Relaxed crystal structures

Tl2HgSiTe4 (I-42m), relaxed in r2SCAN:
{"group": "I-42m", "cell": {"a": 8.551, "c": 7.153}, "sites": [["Tl", "4c", 0, 0.5, 0], ["Hg", "2a", 0, 0, 0], ["Si", "2b", 0, 0, 0.5], ["Te", "8i", 0.1679, 0.1679, 0.2851]]}

Cd2SiTe4 (I-42m), relaxed in r2SCAN:
{"group": "I-42m", "cell": {"a": 6.568, "c": 11.334}, "sites": [["Cd", "4d", 0, 0.5, 0.25], ["Si", "2a", 0, 0, 0], ["Te", "8i", 0.2395, 0.2395, 0.1054]]}

Cd2SiTe4 (I-4), relaxed in r2SCAN:
{"group": "I-4", "cell": {"a": 6.158, "c": 12.254}, "sites": [["Si", "2a", 0, 0, 0], ["Cd", "2b", 0, 0, 0.5], ["Cd", "2c", 0, 0.5, 0.25], ["Te", "8g", 0.253, 0.1985, 0.1292]]}
